Relaxed structures: Pm-3m Rb3AuO(110) on R-3m RbSmO2(10-14)

2 cells of Rb3AuO(110) on 3 of RbSmO2(10-14), with [1-10] along [20-2-1]; the film is strained by −0.3% and −1.9% in the plane and +0.8% along its normal. The learned potential PET-MAD placed the film on the substrate, for up to three pairs of terminations. DFT then relaxed up to 6 Å on each side of the interface, with the rest of the substrate held and the rest of the film rigid, and the same atoms of each slab alone.

The interface (12 Au, 54 O, 57 Rb and 21 Sm atoms), relaxed in r2SCAN+rVV10:
144
Lattice="0 7.7012 0 -10.7161 0 0 0 0 53.76" pbc="T T F"
Rb -10.707 5.52 6.68
Rb -7.135 5.52 6.68
Rb -3.563 5.52 6.68
O -8.933 0.279 6.932
O -5.361 0.279 6.932
O -1.789 0.279 6.932
Sm -7.147 1.642 7.172
Sm -3.575 1.642 7.172
Sm -0.003 1.642 7.172
O -8.93 3.217 7.277
O -5.358 3.217 7.277
O -1.786 3.217 7.277
O -7.144 1.851 9.328
O -3.572 1.851 9.328
O 0 1.851 9.328
Sm -8.932 3.369 9.536
Sm -5.36 3.369 9.536
Sm -1.788 3.369 9.536
Rb -8.926 7.115 9.549
Rb -5.354 7.115 9.549
Rb -1.782 7.115 9.549
O -7.145 4.831 9.82
O -3.573 4.831 9.82
O -0.001 4.831 9.82
O -8.93 3.377 11.851
O -5.358 3.377 11.851
O -1.786 3.377 11.851
Rb -7.144 1.074 12.09
Rb -3.572 1.074 12.09
Rb 0 1.074 12.09
Sm -7.144 4.925 12.09
Sm -3.572 4.925 12.09
Sm 0 4.925 12.09
O -8.93 6.472 12.33
O -5.358 6.472 12.33
O -1.786 6.472 12.33
O -7.144 5.033 14.463
O -3.572 5.033 14.463
O 0 5.033 14.463
Rb -8.93 2.731 14.703
Rb -5.358 2.731 14.703
Rb -1.786 2.731 14.703
Sm -8.93 6.581 14.703
Sm -5.358 6.581 14.703
Sm -1.786 6.581 14.703
O -7.144 0.428 14.942
O -3.572 0.428 14.942
O 0 0.428 14.942
O -8.93 6.69 17.076
O -5.358 6.69 17.076
O -1.786 6.69 17.076
Sm -7.144 0.537 17.315
Sm -3.572 0.537 17.315
Sm 0 0.537 17.315
Rb -7.144 4.387 17.315
Rb -3.572 4.387 17.315
Rb 0 4.387 17.315
O -8.93 2.085 17.555
O -5.358 2.085 17.555
O -1.786 2.085 17.555
O -7.144 0.63 19.712
O -3.564 0.637 19.69
O -0.008 0.637 19.69
Sm -1.786 2.129 19.915
Sm -8.903 2.181 19.938
Sm -5.385 2.182 19.938
Rb -1.786 6.087 19.864
Rb -8.874 6.041 19.989
Rb -5.413 6.041 19.989
O -10.707 3.765 20.125
O -3.581 3.765 20.125
O -7.144 3.67 20.196
O -1.785 2.353 22.229
O -9.037 2.27 22.278
O -5.25 2.269 22.278
Sm -3.565 3.934 22.325
Sm -0.006 3.934 22.324
Rb -7.143 0.145 22.585
O -1.786 5.397 22.587
Rb -10.714 0.077 22.722
Rb -3.573 0.076 22.721
Sm -7.144 3.708 22.775
O -8.921 5.298 22.818
O -5.365 5.297 22.819
O -7.146 3.268 24.998
Rb -7.151 5.87 25.099
Rb -1.79 5.729 25.249
Rb -9.806 2.726 25.507
Rb -4.487 2.73 25.509
O -1.787 3.361 26.238
Au -9.768 7.082 26.769
Au -4.529 7.082 26.766
Rb -1.79 1.232 27.992
Rb -7.145 1.241 28.161
Rb -1.78 4.848 28.502
Rb -7.14 5.066 28.461
Au -9.821 3.235 30.166
Au -4.463 3.235 30.166
Rb -9.821 7.086 30.166
O -7.142 7.086 30.166
Rb -4.463 7.086 30.166
O -1.784 7.086 30.166
Rb -7.142 1.31 32.112
Rb -1.784 1.31 32.112
Rb -7.142 5.16 32.112
Rb -1.784 5.16 32.112
Rb -9.821 3.235 34.058
O -7.142 3.235 34.058
Rb -4.463 3.235 34.058
O -1.784 3.235 34.058
Au -9.821 7.086 34.058
Au -4.463 7.086 34.058
Rb -7.142 1.31 36.004
Rb -1.784 1.31 36.004
Rb -7.142 5.16 36.004
Rb -1.784 5.16 36.004
Au -9.821 3.235 37.95
Au -4.463 3.235 37.95
Rb -9.821 7.086 37.95
O -7.142 7.086 37.95
Rb -4.463 7.086 37.95
O -1.784 7.086 37.95
Rb -7.142 1.31 39.896
Rb -1.784 1.31 39.896
Rb -7.142 5.16 39.896
Rb -1.784 5.16 39.896
Rb -9.821 3.235 41.842
O -7.142 3.235 41.842
Rb -4.463 3.235 41.842
O -1.784 3.235 41.842
Au -9.821 7.086 41.842
Au -4.463 7.086 41.842
Rb -7.136 1.054 43.528
Rb -1.778 1.054 43.528
Rb -7.141 4.994 43.975
Rb -1.783 4.994 43.975
Au -9.822 2.935 45.423
Au -4.464 2.935 45.423
O -7.145 7.229 45.775
O -1.787 7.229 45.775
Rb -9.816 6.592 45.936
Rb -4.458 6.592 45.936
Rb -7.136 1.597 47.207
Rb -1.778 1.597 47.207

The strained slab of Pm-3m Rb3AuO(110) alone (12 Au, 12 O and 36 Rb atoms), relaxed in r2SCAN+rVV10:
60
Lattice="0 7.7012 0 -10.7161 0 0 0 0 35.84" pbc="T T F"
Rb -7.137 5.366 6.773
Rb -1.786 5.368 6.774
Rb -9.82 2.635 7.995
Rb -4.461 2.628 8.007
O -7.14 3.277 8.149
O -1.784 3.277 8.15
Au -9.819 6.692 8.521
Au -4.463 6.697 8.526
Rb -1.779 1.034 9.949
Rb -7.146 1.04 9.952
Rb -7.137 4.788 10.392
Rb -1.779 4.786 10.393
Au -9.818 3.119 12.075
Au -4.46 3.119 12.075
Rb -9.818 6.969 12.075
O -7.139 6.969 12.075
Rb -4.46 6.969 12.075
O -1.781 6.969 12.075
Rb -7.139 1.193 14.021
Rb -1.781 1.193 14.021
Rb -7.139 5.044 14.021
Rb -1.781 5.044 14.021
Rb -9.818 3.119 15.967
O -7.139 3.119 15.967
Rb -4.46 3.119 15.967
O -1.781 3.119 15.967
Au -9.818 6.969 15.967
Au -4.46 6.969 15.967
Rb -7.139 1.193 17.913
Rb -1.781 1.193 17.913
Rb -7.139 5.044 17.913
Rb -1.781 5.044 17.913
Au -9.818 3.119 19.859
Au -4.46 3.119 19.859
Rb -9.818 6.969 19.859
O -7.139 6.969 19.859
Rb -4.46 6.969 19.859
O -1.781 6.969 19.859
Rb -7.139 1.193 21.805
Rb -1.781 1.193 21.805
Rb -7.139 5.044 21.805
Rb -1.781 5.044 21.805
Rb -9.818 3.119 23.751
O -7.139 3.119 23.751
Rb -4.46 3.119 23.751
O -1.781 3.119 23.751
Au -9.818 6.969 23.751
Au -4.46 6.969 23.751
Rb -7.133 0.937 25.437
Rb -1.774 0.937 25.437
Rb -7.137 4.877 25.884
Rb -1.779 4.877 25.884
Au -9.818 2.818 27.332
Au -4.46 2.818 27.332
O -7.141 7.112 27.684
O -1.783 7.112 27.684
Rb -9.812 6.475 27.845
Rb -4.455 6.475 27.845
Rb -7.133 1.481 29.116
Rb -1.775 1.481 29.116
